Relaxed structures from a DFT study of these cases:
- an O vacancy with added NH near the interface of amorphous HfO2 on amorphous In2O3
- an O vacancy near the interface of amorphous HfO2 on amorphous In2O3

They can include metastable forms and reference structures, such as a clean host or a free molecule. Learned potentials proposed many of the starting structures, and made any amorphous part.

A periodic cell (HHf40In52NO157), relaxed in r2SCAN:
251
Lattice="11 0 0 0 11 0 0 0 26.2338" pbc="T T T"
O 10.893 9.49 0.032
O 9.528 7.139 0.248
Hf 7.739 8.136 0.208
Hf 5.595 5.476 0.333
O 5.843 9.473 0.26
O 10.994 4.579 0.425
O 3.906 6.451 0.525
In 9.838 0.244 0.614
O 1.071 0.826 0.586
In 1.811 5.706 0.576
O 7.731 0.894 0.743
O 2.723 3.687 1.001
O 2.797 9.664 1.121
In 5.734 0.347 1.396
In 0.772 2.915 1.439
In 4.336 8.292 1.407
O 3.784 1.274 1.594
O 6.539 7.181 1.644
O 8.691 9.37 1.643
O 9.916 1.983 1.891
In 10.745 8.369 1.942
In 7.932 2.849 2.048
O 5.568 4.614 2.117
O 1.501 7.24 2.098
In 2.133 0.139 2.464
O 6.098 2.02 2.649
In 4.184 3.067 2.711
O 1.009 4.746 2.913
O 8.216 4.673 3.127
O 0.23 10.188 3.176
O 5.669 10.153 3.218
O 1.384 1.948 3.31
In 7.537 9.163 3.318
O 4.286 7.464 3.38
In 6.453 5.962 3.467
In 10.143 5.335 3.602
O 9.884 7.434 3.656
In 2.37 6.435 3.797
In 10.299 1.381 3.913
O 8.262 1.943 4.077
O 3.486 4.507 4.196
O 2.786 10.535 4.447
O 7.08 7.612 4.528
In 6.367 0.923 4.57
O 4.356 2.002 4.651
In 1.555 3.598 4.693
O 10.412 3.404 4.756
In 4.316 9.018 4.834
O 7.957 10.393 4.936
In 0.923 9.674 5.203
O 2.289 8.024 5.292
In 8.283 3.607 5.429
O 6.402 5.03 5.425
O 1.248 5.589 5.57
In 8.924 7.552 5.615
O 10.73 0.513 5.746
O 9.226 5.522 5.668
In 4.808 3.713 5.82
In 3.242 0.857 6.112
O 5.188 10.696 6.147
O 6.705 2.402 6.197
O 1.824 2.498 6.458
O 10.37 8.867 6.459
O 4.638 7.934 6.661
In 9.03 10.537 6.675
In 10.724 4.999 7.033
In 2.622 6.692 6.995
O 4.178 5.191 7.246
In 6.018 6.338 7.163
O 7.593 7.896 7.202
O 9.589 3.152 7.416
In 0.217 1.709 7.532
O 4.23 2.332 7.458
H 2.706 9.716 7.49
N 2.059 10.514 7.472
In 6.031 1.362 7.853
In 5.797 9.324 7.874
O 1.555 4.968 8.123
O 7.455 10.778 8.088
O 10.182 0.112 8.403
O 10.1 6.48 8.369
In 2.963 3.567 8.541
O 7.277 5.151 8.602
O 1.722 7.636 8.603
In 0.368 9.211 8.59
O 4.749 10.934 8.988
In 8.266 7.164 9.105
O 5.954 7.632 9.124
O 1.494 2.086 9.314
In 8.675 3.498 9.344
In 2.66 0.271 9.55
O 6.628 2.381 9.592
In 0.744 6.013 9.744
O 9.557 8.864 9.698
O 10.474 4.302 9.94
In 8.651 10.808 9.999
O 4.029 4.165 10.186
In 6.02 4.475 10.176
O 1.342 9.946 10.453
O 9.321 1.799 10.628
In 5.59 0.792 10.838
O 6.688 9.986 10.852
In 0.347 2.839 11.085
O 7.919 7.297 11.2
In 5.674 7.989 11.175
O 3.597 1.088 11.285
O 7.831 4.261 11.292
O 3.565 7.413 11.267
O 1.659 4.715 11.521
O 0.454 7.133 11.461
O 5.727 5.877 11.74
In 9.69 8.262 11.82
In 1.991 8.586 11.882
In 3.645 5.401 11.968
O 9.041 10.287 12.063
In 8.272 2.585 12.427
O 6.713 1.197 12.493
O 0.975 1.593 12.749
In 7.666 5.851 12.753
O 10.225 3.671 12.855
In 3.066 2.183 12.987
In 0.222 5.499 12.964
O 4.426 3.69 13.123
O 5.83 8.668 13.194
In 7.186 10.258 13.206
O 0.21 9.041 13.3
O 9.496 6.785 13.418
In 10.463 10.974 13.378
O 3.124 9.075 13.563
O 9.265 1.58 14.017
O 7.198 3.513 14.159
O 1.56 3.991 14.24
O 3.979 6.088 14.169
O 3.661 1.014 14.589
Hf 0.127 2.671 14.602
O 6.703 6.042 14.585
O 0.786 6.474 14.744
Hf 4.53 8.103 14.725
O 8.76 9.332 14.664
Hf 5.383 4.337 14.805
In 2.25 10.442 14.831
O 6.894 0.371 15.138
O 0.509 0.563 15.146
Hf 10.445 8.042 15.134
Hf 2.423 5.53 15.53
Hf 7.934 2.229 15.608
O 9.682 3.66 15.642
O 1.2 8.855 15.732
O 6.187 8.451 15.844
O 3.583 3.875 15.932
O 3.868 9.771 16.088
Hf 4.928 0.639 16.193
O 5.897 2.626 16.25
O 9.23 6.555 16.269
O 3.345 7.205 16.339
Hf 7.149 6.853 16.451
Hf 8.08 10.092 16.477
O 9.135 0.854 16.587
O 0.889 2.47 16.607
O 5.695 5.376 16.711
O 10.047 9.396 16.897
Hf 9.399 4.758 17.286
Hf 0.087 0.783 17.402
O 1.734 5.082 17.377
Hf 2.275 8.544 17.393
O 8.039 3.253 17.466
O 6.255 10.744 17.478
O 3.66 1.191 17.622
Hf 2.568 3.146 17.649
O 7.841 8.391 17.761
O 1.522 10.438 17.88
Hf 6.241 4.005 18.002
O 0.661 7.509 18.137
O 7.652 5.633 18.245
O 4.4 3.46 18.556
O 10.606 4.471 18.793
Hf 9.916 8.639 18.806
O 8.486 10.399 18.818
O 10.082 1.575 19.042
O 1.498 1.694 18.956
Hf 6.576 9.692 19.12
O 3.174 9.064 19.206
Hf 2.926 0.174 19.373
Hf 1.208 5.846 19.374
O 5.842 7.854 19.368
O 2.131 3.913 19.641
O 3.149 6.291 19.572
O 9.07 7.2 19.899
O 4.969 10.737 19.908
Hf 0.241 2.944 20.136
O 6.14 4.476 20.083
Hf 7.153 6.413 20.209
O 10.507 9.906 20.247
Hf 8.946 0.607 20.43
Hf 4.095 3.679 20.527
Hf 4.034 7.688 20.511
O 7.21 1.804 20.594
O 0.523 7.423 20.662
O 3.672 1.715 20.784
O 7.192 10.245 21.059
O 0.289 4.919 21.193
O 1.934 10.762 21.213
O 9.585 2.497 21.345
O 8.433 5.142 21.29
Hf 5.629 0.783 21.537
O 5.49 6.662 21.504
Hf 0.857 9.106 21.731
Hf 7.455 3.495 21.83
Hf 9.908 6.537 21.839
O 1.094 2.476 21.998
O 3.2 4.726 21.987
O 7.811 7.601 21.99
O 2.798 8.073 22.049
O 5.379 2.858 22.151
O 9.336 0.127 22.375
O 10.025 8.529 22.64
O 4.265 10.932 22.734
Hf 2.474 1.066 22.828
Hf 8.058 9.562 22.883
Hf 1.324 4.45 23.028
O 6.468 4.786 23.2
O 0.657 6.462 23.223
Hf 10.237 1.795 23.286
Hf 6.498 6.805 23.373
O 6.795 0.326 23.52
O 8.214 2.781 23.515
Hf 4.448 4.401 23.619
O 6.176 8.837 23.64
O 0.816 0.605 23.827
O 3.003 2.822 23.821
O 1.169 9.043 23.824
O 9.216 6.283 23.889
O 10.76 3.661 24.015
O 4.571 6.439 23.96
Hf 2.64 7.312 24.008
O 2.509 5.229 24.515
Hf 5.043 10.307 24.537
Hf 10.489 7.869 24.686
O 8.604 9.021 24.799
O 3.145 0.427 24.873
O 3.544 8.911 24.916
O 9.361 1.127 25.018
Hf 7.435 1.782 25.103
In 9.412 4.766 25.341
O 6.895 6.562 25.414
O 4.993 3.881 25.512
O 5.493 1.131 25.585
O 1.3 7.382 25.614
Hf 1.8 10.079 25.57
In 3.549 2.243 25.883
O 7.841 3.618 26.2

A periodic cell (HHf40In52NO157, charge +2), relaxed in r2SCAN:
251
Lattice="11 0 0 0 11 0 0 0 26.2338" pbc="T T T"
O 10.896 9.492 0.04
Hf 5.484 5.501 0.245
O 9.51 7.155 0.236
Hf 7.726 8.181 0.156
O 5.839 9.508 0.243
O 10.922 4.582 0.505
In 9.806 0.231 0.604
O 1.065 0.821 0.597
In 1.755 5.707 0.618
O 3.832 6.497 0.556
O 7.711 0.88 0.724
O 2.687 3.691 0.991
O 2.768 9.678 1.154
In 5.697 0.383 1.357
In 0.752 2.875 1.424
In 4.331 8.335 1.417
O 3.753 1.298 1.597
O 8.688 9.377 1.623
O 6.527 7.362 1.718
O 9.904 1.953 1.897
In 10.676 8.353 1.9
In 7.944 2.861 2
O 5.546 4.673 2.046
O 1.435 7.269 2.126
In 2.12 0.15 2.49
O 6.095 2.06 2.585
In 4.19 3.107 2.666
O 1.06 4.764 2.92
O 8.207 4.692 3.104
In 7.354 9.088 3.17
O 5.532 10.157 3.177
O 1.34 1.931 3.334
O 0.165 10.254 3.281
In 6.436 5.962 3.417
O 4.244 7.464 3.387
In 10.153 5.289 3.518
O 9.862 7.374 3.601
In 2.358 6.446 3.787
In 10.25 1.332 3.94
O 8.246 1.996 4.039
O 3.509 4.507 4.198
In 6.402 0.962 4.496
O 6.986 7.615 4.537
O 2.738 10.535 4.525
O 4.432 2.023 4.607
O 10.419 3.403 4.731
In 1.563 3.598 4.677
O 7.929 10.383 4.706
In 4.308 9.028 4.816
In 0.863 9.586 5.183
O 2.28 8.02 5.323
In 8.326 3.621 5.423
O 6.448 5.068 5.404
In 8.864 7.514 5.469
O 1.29 5.574 5.602
O 9.252 5.531 5.717
In 4.861 3.752 5.786
O 10.287 0.643 5.972
In 3.377 0.899 6.056
O 6.747 2.435 6.179
O 5.311 10.73 6.155
O 1.863 2.406 6.374
O 10.272 8.822 6.387
In 8.772 10.324 6.551
O 4.654 7.989 6.657
In 2.716 6.638 6.956
In 10.753 5.12 7.082
In 6.068 6.416 7.088
O 7.648 8.069 7.151
O 4.268 5.214 7.25
O 1.129 10.417 7.332
In 0.223 1.782 7.439
O 4.283 2.391 7.414
O 9.65 3.243 7.457
H 2.936 9.666 7.629
N 2.536 10.608 7.647
In 6.089 1.433 7.843
In 5.767 9.404 7.894
O 1.582 4.881 8.122
O 7.588 10.895 8.145
O 10.26 6.694 8.467
In 3.006 3.511 8.553
O 7.356 5.268 8.566
O 1.93 7.541 8.624
In 0.295 8.767 8.586
O 4.825 0.045 9.001
In 8.278 7.269 9.067
O 6.004 7.707 9.094
O 1.417 2.01 9.256
In 8.708 3.552 9.361
O 6.649 2.473 9.576
O 9.495 9.128 9.572
In 2.634 0.256 9.72
In 0.951 5.908 9.825
O 10.516 4.329 9.982
In 6.048 4.563 10.102
O 4.059 4.185 10.172
In 8.433 10.855 10.185
O 1.3 9.82 10.364
O 9.353 1.765 10.505
In 5.538 0.941 10.855
O 6.548 10.031 10.9
In 0.336 2.788 11.098
O 7.978 7.371 11.145
In 5.616 8.028 11.149
O 3.56 1.182 11.334
O 7.846 4.305 11.278
O 3.539 7.397 11.251
O 0.443 7.135 11.414
O 1.709 4.719 11.549
O 5.76 5.936 11.678
In 9.726 8.285 11.824
In 1.975 8.577 11.905
In 3.703 5.404 12.004
O 8.974 10.245 12.128
O 6.82 1.209 12.402
In 8.298 2.657 12.454
In 7.659 5.935 12.722
O 0.992 1.615 12.758
O 10.228 3.664 12.844
In 0.215 5.491 12.957
In 3.007 2.281 13.094
O 4.486 3.686 13.105
O 5.844 8.602 13.186
In 7.09 10.258 13.224
O 0.223 9.012 13.299
O 9.504 6.788 13.406
O 3.155 9.072 13.542
In 10.243 10.806 13.674
O 9.267 1.593 14.021
O 7.202 3.452 14.182
O 1.594 3.95 14.22
O 3.992 6.08 14.161
O 3.672 1.001 14.59
Hf 0.137 2.634 14.596
O 6.725 5.996 14.575
O 0.794 6.419 14.748
Hf 4.532 8.091 14.746
O 8.821 9.348 14.669
Hf 5.418 4.302 14.821
In 2.257 10.428 14.806
O 6.896 0.334 15.122
O 0.524 0.544 15.168
Hf 10.469 7.969 15.181
Hf 2.451 5.499 15.538
Hf 7.947 2.199 15.639
O 9.688 3.626 15.647
O 1.215 8.831 15.721
O 6.233 8.433 15.808
O 3.599 3.841 15.915
O 3.876 9.747 16.079
Hf 4.923 0.625 16.209
O 5.91 2.592 16.271
O 9.231 6.516 16.266
O 3.363 7.184 16.339
Hf 7.158 6.817 16.458
Hf 8.074 10.044 16.51
O 9.156 0.795 16.571
O 0.904 2.457 16.597
O 5.71 5.343 16.712
O 10.033 9.3 16.903
Hf 9.404 4.721 17.297
Hf 0.111 0.782 17.424
O 1.764 5.06 17.379
Hf 2.287 8.528 17.4
O 8.053 3.213 17.49
O 6.26 10.719 17.475
O 3.652 1.165 17.626
Hf 2.576 3.121 17.659
O 7.809 8.346 17.777
O 1.519 10.409 17.886
Hf 6.253 3.977 18.022
O 0.681 7.477 18.126
O 7.662 5.602 18.25
O 4.406 3.439 18.555
O 10.624 4.452 18.79
Hf 9.94 8.606 18.834
O 8.489 10.362 18.808
O 10.077 1.565 19.035
O 1.495 1.673 18.952
Hf 6.568 9.667 19.132
O 3.169 9.029 19.225
Hf 2.924 0.145 19.39
Hf 1.222 5.825 19.379
O 5.829 7.834 19.406
O 2.132 3.886 19.644
O 3.166 6.249 19.595
O 9.075 7.166 19.901
O 4.964 10.725 19.899
Hf 0.238 2.929 20.143
O 6.134 4.47 20.088
Hf 7.149 6.399 20.218
O 10.513 9.895 20.252
Hf 8.94 0.593 20.421
Hf 4.087 3.669 20.525
Hf 4.032 7.651 20.546
O 7.202 1.789 20.58
O 0.524 7.415 20.651
O 3.663 1.699 20.785
O 7.188 10.233 21.05
O 0.291 4.907 21.192
O 1.933 10.739 21.218
O 9.577 2.486 21.336
O 8.422 5.131 21.305
Hf 5.619 0.772 21.531
O 5.49 6.631 21.555
Hf 0.86 9.084 21.744
Hf 7.455 3.473 21.825
Hf 9.904 6.521 21.838
O 1.081 2.46 22.005
O 3.197 4.72 21.99
O 7.805 7.6 21.975
O 5.372 2.847 22.144
O 2.796 8.03 22.087
O 9.33 0.117 22.364
O 10.024 8.515 22.634
O 4.256 10.903 22.722
Hf 2.468 1.048 22.827
Hf 8.054 9.552 22.871
Hf 1.315 4.438 23.035
O 6.479 4.745 23.233
O 0.612 6.439 23.245
Hf 10.233 1.78 23.283
Hf 6.553 6.761 23.393
O 6.78 0.303 23.5
O 8.22 2.751 23.497
Hf 4.448 4.378 23.602
O 6.203 8.795 23.689
O 0.812 0.582 23.831
O 2.99 2.81 23.815
O 1.171 9.018 23.84
O 9.142 6.288 23.885
O 10.758 3.65 24.037
O 4.621 6.392 24.07
Hf 2.653 7.294 24.052
O 2.504 5.22 24.51
Hf 5.043 10.296 24.524
Hf 10.485 7.861 24.678
O 8.635 9.056 24.791
O 3.14 0.413 24.866
O 9.356 1.108 25.008
O 3.542 8.899 24.953
Hf 7.43 1.767 25.085
In 9.398 4.763 25.334
O 4.953 3.861 25.513
O 6.897 6.554 25.475
O 5.473 1.139 25.552
O 1.278 7.353 25.624
Hf 1.793 10.08 25.574
In 3.511 2.235 25.869
O 7.851 3.584 26.167

A periodic cell (HHf40In52NO157, charge +3, net moment 1 μB), relaxed in r2SCAN:
251
Lattice="11 0 0 0 11 0 0 0 26.2338" pbc="T T T"
O 10.873 9.469 0.043
Hf 7.702 8.159 0.148
O 5.822 9.501 0.241
Hf 5.465 5.497 0.251
O 9.492 7.157 0.28
In 9.744 0.184 0.581
O 1.06 0.763 0.575
O 10.885 4.55 0.562
In 1.78 5.62 0.566
O 3.808 6.481 0.61
O 7.686 0.866 0.699
O 2.655 3.636 0.984
O 2.655 9.549 1.231
In 5.706 0.372 1.349
In 0.717 2.765 1.276
In 4.357 8.337 1.431
O 3.751 1.252 1.586
O 8.638 9.389 1.625
O 6.486 7.356 1.712
O 9.876 1.904 1.859
In 10.606 8.405 1.901
In 7.936 2.872 1.984
O 5.532 4.654 2.049
O 1.464 7.347 2.138
In 2.111 0.153 2.491
O 6.099 2.045 2.578
In 4.183 3.08 2.657
O 1.138 5.11 2.864
O 8.209 4.743 2.994
O 1.352 2.02 3.238
In 7.32 9.101 3.184
O 5.493 10.14 3.155
O 0.152 10.29 3.272
In 10.133 5.321 3.431
In 6.451 5.951 3.404
O 4.26 7.502 3.426
O 9.925 7.406 3.61
In 10.257 1.369 3.903
In 2.449 6.497 3.88
O 8.258 2.065 4.045
O 3.516 4.506 4.183
In 6.407 1.002 4.5
O 7.039 7.596 4.519
O 2.708 10.579 4.522
O 4.442 2.039 4.602
O 10.458 3.475 4.566
In 1.573 3.652 4.629
O 7.906 10.429 4.685
In 4.302 9.087 4.844
In 0.847 9.63 5.191
O 6.48 5.061 5.389
O 2.281 8.073 5.363
In 8.358 3.638 5.461
In 8.896 7.514 5.478
O 1.351 5.586 5.625
O 9.304 5.532 5.691
In 4.872 3.768 5.786
O 10.294 0.679 5.929
In 3.365 0.933 6.056
O 5.289 10.736 6.139
O 6.757 2.44 6.19
O 1.836 2.423 6.308
O 10.26 8.863 6.379
In 8.767 10.365 6.526
O 4.668 8.001 6.661
In 2.756 6.671 7.005
In 10.794 5.151 7.092
In 6.098 6.429 7.079
O 7.657 8.056 7.142
O 4.306 5.234 7.245
O 1.108 10.457 7.344
In 0.243 1.784 7.431
O 4.27 2.412 7.405
O 9.673 3.263 7.398
H 2.914 9.694 7.618
N 2.522 10.639 7.646
In 6.079 1.448 7.849
In 5.772 9.414 7.909
O 1.626 4.919 8.135
O 7.58 10.898 8.127
O 10.278 6.719 8.459
In 3.019 3.525 8.582
O 7.382 5.269 8.557
O 1.94 7.578 8.647
In 0.299 8.793 8.608
O 4.821 0.06 8.992
In 8.289 7.28 9.071
O 6.016 7.708 9.095
O 1.433 2.027 9.24
In 8.717 3.555 9.338
O 6.655 2.486 9.571
O 9.491 9.14 9.57
In 2.635 0.266 9.726
In 0.962 5.924 9.838
O 10.538 4.321 9.923
In 6.069 4.581 10.104
O 4.081 4.2 10.181
In 8.431 10.865 10.185
O 1.3 9.837 10.375
O 9.364 1.772 10.473
In 5.542 0.949 10.857
O 6.545 10.037 10.883
In 0.339 2.802 11.092
O 7.986 7.373 11.147
In 5.621 8.031 11.152
O 3.565 1.2 11.328
O 7.867 4.315 11.269
O 3.541 7.397 11.25
O 0.442 7.143 11.421
O 1.71 4.724 11.545
O 5.769 5.941 11.686
In 9.726 8.291 11.837
In 1.979 8.582 11.909
In 3.71 5.409 12.012
O 8.975 10.252 12.127
O 6.839 1.209 12.389
In 8.302 2.669 12.452
In 7.667 5.938 12.727
O 0.995 1.625 12.752
O 10.231 3.672 12.83
In 0.224 5.496 12.969
In 3.007 2.284 13.098
O 4.485 3.689 13.109
O 5.846 8.611 13.186
In 7.094 10.262 13.227
O 0.226 9.018 13.304
O 9.509 6.791 13.414
O 3.158 9.07 13.545
In 10.242 10.81 13.677
O 9.27 1.6 14.018
O 7.201 3.451 14.179
O 1.591 3.958 14.222
O 3.994 6.081 14.168
O 3.672 1 14.59
Hf 0.138 2.638 14.595
O 6.728 5.994 14.579
O 8.82 9.351 14.668
Hf 5.42 4.301 14.824
O 0.796 6.422 14.761
Hf 4.536 8.095 14.751
In 2.258 10.426 14.807
O 6.894 0.335 15.121
O 0.527 0.549 15.166
Hf 10.468 7.97 15.184
Hf 2.455 5.501 15.547
Hf 7.948 2.198 15.638
O 9.688 3.63 15.644
O 1.212 8.834 15.727
O 6.242 8.433 15.81
O 3.596 3.837 15.92
O 3.878 9.746 16.081
Hf 4.922 0.624 16.21
O 5.912 2.592 16.273
O 9.23 6.514 16.275
O 3.366 7.186 16.345
Hf 7.158 6.811 16.461
Hf 8.068 10.04 16.509
O 9.155 0.79 16.568
O 0.901 2.459 16.599
O 5.71 5.339 16.716
O 10.026 9.293 16.904
Hf 9.407 4.717 17.3
Hf 0.11 0.779 17.42
O 1.771 5.061 17.392
Hf 2.281 8.524 17.403
O 8.055 3.21 17.491
O 6.258 10.714 17.476
O 3.651 1.162 17.629
Hf 2.577 3.116 17.66
O 7.805 8.339 17.789
O 1.517 10.406 17.889
Hf 6.253 3.97 18.024
O 0.677 7.474 18.142
O 7.66 5.596 18.258
O 4.404 3.435 18.563
O 10.625 4.444 18.798
Hf 9.924 8.596 18.83
O 8.484 10.356 18.81
O 10.075 1.55 19.038
O 1.492 1.667 18.954
Hf 6.562 9.658 19.132
O 3.164 9.016 19.234
Hf 2.919 0.139 19.387
Hf 1.223 5.816 19.385
O 5.827 7.825 19.427
O 3.17 6.226 19.626
O 2.128 3.875 19.656
O 9.08 7.151 19.913
O 4.959 10.72 19.897
Hf 0.234 2.916 20.141
O 6.136 4.459 20.097
Hf 7.149 6.387 20.221
O 10.504 9.872 20.261
Hf 8.938 0.577 20.421
Hf 4.078 3.669 20.528
O 7.199 1.774 20.588
Hf 4.026 7.645 20.557
O 0.532 7.394 20.676
O 3.657 1.694 20.792
O 7.181 10.216 21.055
O 0.283 4.888 21.209
O 1.928 10.723 21.22
O 9.577 2.468 21.339
O 8.419 5.12 21.317
Hf 5.612 0.763 21.526
O 5.481 6.612 21.57
Hf 7.451 3.462 21.824
Hf 9.906 6.503 21.842
Hf 0.85 9.07 21.75
O 1.075 2.442 22.015
O 3.191 4.706 22.018
O 7.803 7.58 21.992
O 2.798 8.021 22.112
O 5.37 2.836 22.152
O 9.327 0.096 22.367
O 10.022 8.492 22.651
O 4.252 10.887 22.724
Hf 2.463 1.026 22.821
Hf 8.05 9.533 22.871
Hf 1.313 4.415 23.041
Hf 10.235 1.756 23.275
O 6.478 4.726 23.25
O 0.621 6.414 23.261
Hf 6.534 6.744 23.392
O 6.777 0.284 23.503
O 8.233 2.749 23.498
Hf 4.453 4.348 23.609
O 6.194 8.775 23.701
O 0.81 0.543 23.825
O 2.997 2.779 23.821
O 9.157 6.261 23.911
O 1.159 8.977 23.866
O 10.78 3.61 24.08
O 4.607 6.364 24.1
Hf 2.64 7.266 24.063
O 2.486 5.187 24.549
Hf 5.032 10.276 24.52
Hf 10.472 7.825 24.693
O 8.626 9.034 24.798
O 3.131 0.371 24.883
O 9.35 1.092 25
O 3.525 8.87 24.988
Hf 7.419 1.746 25.06
In 9.384 4.712 25.326
O 5.46 1.125 25.538
O 4.938 3.849 25.531
O 6.889 6.533 25.478
Hf 1.777 10.041 25.569
O 1.258 7.307 25.66
In 3.53 2.202 25.856
O 7.835 3.56 26.157

A periodic cell (HHf40In52NO157, charge +3, net moment 1 μB), relaxed in r2SCAN:
251
Lattice="11 0 0 0 11 0 0 0 26.2338" pbc="T T T"
O 10.888 9.466 0.034
Hf 7.739 8.12 0.199
Hf 5.621 5.437 0.342
O 9.529 7.136 0.278
O 5.851 9.465 0.256
O 10.983 4.539 0.48
In 1.855 5.609 0.483
In 9.787 0.197 0.582
O 1.084 0.764 0.572
O 3.918 6.402 0.553
O 7.722 0.893 0.718
O 2.716 3.632 0.988
O 2.716 9.536 1.188
In 0.771 2.791 1.292
In 5.759 0.333 1.389
In 4.382 8.273 1.362
O 3.8 1.226 1.581
O 8.675 9.385 1.64
O 6.543 7.18 1.653
O 9.92 1.928 1.853
In 10.694 8.408 1.936
In 7.954 2.843 2.039
O 5.58 4.588 2.13
O 1.469 7.178 2.09
In 2.154 0.125 2.466
O 6.124 2.003 2.645
In 4.196 3.03 2.702
O 1.098 5.052 2.889
O 8.238 4.683 3.099
O 1.421 2.021 3.234
O 0.253 10.194 3.19
O 5.679 10.15 3.223
In 7.529 9.145 3.319
O 4.298 7.494 3.363
In 6.487 5.945 3.457
In 10.14 5.373 3.557
O 9.902 7.468 3.651
In 2.483 6.458 3.845
In 10.34 1.384 3.873
O 8.311 1.96 4.077
O 3.516 4.493 4.193
O 2.796 10.546 4.444
In 6.406 0.924 4.549
O 7.104 7.591 4.538
O 4.376 1.99 4.638
O 10.479 3.462 4.594
In 1.59 3.625 4.672
In 4.346 9.046 4.821
O 7.975 10.382 4.93
In 0.954 9.692 5.23
O 2.317 8.03 5.32
In 8.34 3.62 5.423
O 6.462 5.006 5.409
O 1.337 5.576 5.617
In 8.956 7.572 5.604
O 10.743 0.549 5.73
O 9.303 5.542 5.677
In 4.863 3.687 5.806
In 3.256 0.862 6.099
O 5.197 10.684 6.134
O 6.74 2.393 6.175
O 1.833 2.534 6.452
O 10.402 8.88 6.487
O 4.688 7.883 6.607
In 9.043 10.568 6.663
In 2.76 6.643 6.953
In 10.787 5.058 7.072
In 6.1 6.323 7.121
O 7.649 7.88 7.212
O 9.62 3.2 7.347
O 4.271 5.149 7.258
O 4.238 2.31 7.437
N 1.928 10.567 7.419
In 0.222 1.738 7.527
In 6.039 1.33 7.798
In 5.805 9.304 7.844
O 7.461 10.762 8.084
O 1.641 5.057 8.167
O 10.18 0.138 8.396
O 10.268 6.611 8.412
In 2.978 3.548 8.525
O 7.347 5.169 8.594
In 0.325 9.192 8.574
O 1.956 7.678 8.661
O 4.725 10.902 8.92
In 8.316 7.162 9.105
O 5.935 7.615 9.089
O 1.506 2.081 9.304
In 8.652 3.459 9.306
H 2.635 7.849 9.353
In 2.652 0.242 9.496
O 6.624 2.4 9.521
O 9.545 8.892 9.711
O 10.49 4.215 9.842
In 0.75 5.903 9.843
In 8.644 10.819 10.007
In 6.01 4.511 10.127
O 4.025 4.147 10.189
O 1.376 9.859 10.368
O 9.29 1.798 10.615
In 5.59 0.81 10.742
O 6.646 9.988 10.828
In 0.33 2.784 11.091
O 3.454 7.458 11.126
In 5.63 8.01 11.123
O 3.608 1.014 11.223
O 7.901 7.292 11.183
O 7.795 4.267 11.271
O 1.638 4.734 11.522
O 0.401 7.13 11.46
O 5.677 5.921 11.694
In 9.641 8.278 11.823
In 3.623 5.425 11.948
In 1.9 8.602 11.945
O 8.956 10.292 12.093
O 6.633 1.242 12.448
In 8.237 2.589 12.408
In 7.608 5.845 12.731
O 1.091 1.712 12.78
O 10.192 3.668 12.813
In 3.161 2.132 12.9
In 0.196 5.494 12.985
O 4.396 3.722 13.113
In 7.042 10.292 13.14
O 5.725 8.681 13.155
O 0.138 9.013 13.304
O 9.444 6.758 13.424
O 3.015 9.052 13.62
In 10.152 10.787 13.715
O 9.237 1.611 14.007
O 7.173 3.499 14.165
O 3.94 6.113 14.153
O 1.434 4.135 14.288
Hf 0.131 2.668 14.543
O 3.71 1.002 14.557
O 6.657 6.039 14.57
O 8.718 9.337 14.648
O 0.81 6.581 14.717
Hf 4.483 8.098 14.724
Hf 5.358 4.325 14.807
In 2.226 10.517 14.819
O 6.882 0.355 15.121
O 0.483 0.572 15.149
Hf 10.324 7.896 15.111
Hf 2.398 5.539 15.531
Hf 7.926 2.234 15.609
O 9.664 3.616 15.651
O 6.131 8.439 15.839
O 1.022 8.926 15.787
O 3.556 3.881 15.912
O 3.777 9.79 16.113
Hf 4.918 0.653 16.202
O 9.174 6.48 16.227
O 5.877 2.617 16.251
O 3.261 7.262 16.311
Hf 7.099 6.834 16.449
Hf 8.041 10.094 16.483
O 9.157 0.8 16.553
O 0.922 2.493 16.566
O 5.66 5.364 16.713
O 10.044 9.211 16.84
Hf 9.374 4.716 17.295
Hf 0.104 0.874 17.422
O 1.738 5.101 17.386
Hf 2.3 8.596 17.444
O 8.02 3.215 17.484
O 6.254 10.739 17.472
O 3.639 1.192 17.62
Hf 2.568 3.174 17.653
O 7.846 8.382 17.706
O 1.454 10.448 17.9
Hf 6.231 3.997 18.013
O 0.698 7.525 18.147
O 7.636 5.622 18.239
O 4.395 3.453 18.56
O 10.609 4.483 18.788
O 8.526 10.371 18.785
Hf 9.982 8.619 18.869
O 10.065 1.613 19.033
O 1.492 1.726 18.95
Hf 6.593 9.688 19.127
O 3.186 9.095 19.204
Hf 2.933 0.205 19.392
Hf 1.219 5.856 19.374
O 5.855 7.857 19.352
O 3.151 6.33 19.569
O 2.139 3.934 19.65
O 9.046 7.226 19.895
O 4.984 10.736 19.909
Hf 0.234 2.969 20.148
O 6.132 4.474 20.089
Hf 7.146 6.405 20.218
O 10.509 9.933 20.281
Hf 8.955 0.603 20.426
Hf 4.097 3.678 20.534
Hf 4.045 7.709 20.522
O 7.216 1.798 20.593
O 0.479 7.46 20.638
O 3.672 1.713 20.783
O 7.22 10.236 21.045
O 0.289 4.932 21.194
O 1.936 10.764 21.209
O 9.589 2.494 21.349
O 8.445 5.138 21.272
Hf 5.644 0.78 21.545
O 5.489 6.677 21.499
Hf 7.466 3.493 21.825
Hf 9.903 6.54 21.85
Hf 0.859 9.117 21.757
O 1.101 2.486 21.998
O 3.207 4.727 21.997
O 7.822 7.58 22.008
O 2.788 8.081 22.047
O 5.384 2.85 22.153
O 9.328 0.132 22.377
O 10.028 8.528 22.66
O 4.263 10.923 22.729
Hf 2.474 1.06 22.829
Hf 8.07 9.557 22.886
Hf 1.328 4.445 23.02
O 6.469 4.79 23.185
O 0.678 6.467 23.211
Hf 10.243 1.791 23.282
Hf 6.484 6.806 23.379
O 6.794 0.329 23.502
O 8.227 2.805 23.52
Hf 4.462 4.384 23.616
O 6.18 8.838 23.633
O 0.812 0.588 23.807
O 3.021 2.804 23.823
O 1.178 9.025 23.849
O 9.247 6.266 23.911
O 10.788 3.65 24.042
O 4.56 6.428 23.951
Hf 2.642 7.302 24.005
O 2.505 5.211 24.53
Hf 5.042 10.3 24.523
Hf 10.493 7.85 24.699
O 8.609 9.016 24.808
O 3.141 0.392 24.883
O 9.358 1.133 25.011
O 3.555 8.883 24.951
Hf 7.43 1.787 25.084
In 9.418 4.734 25.345
O 6.89 6.555 25.415
O 5.006 3.863 25.511
O 5.495 1.115 25.569
O 1.305 7.346 25.635
Hf 1.809 10.039 25.587
In 3.586 2.211 25.865
O 7.828 3.625 26.208
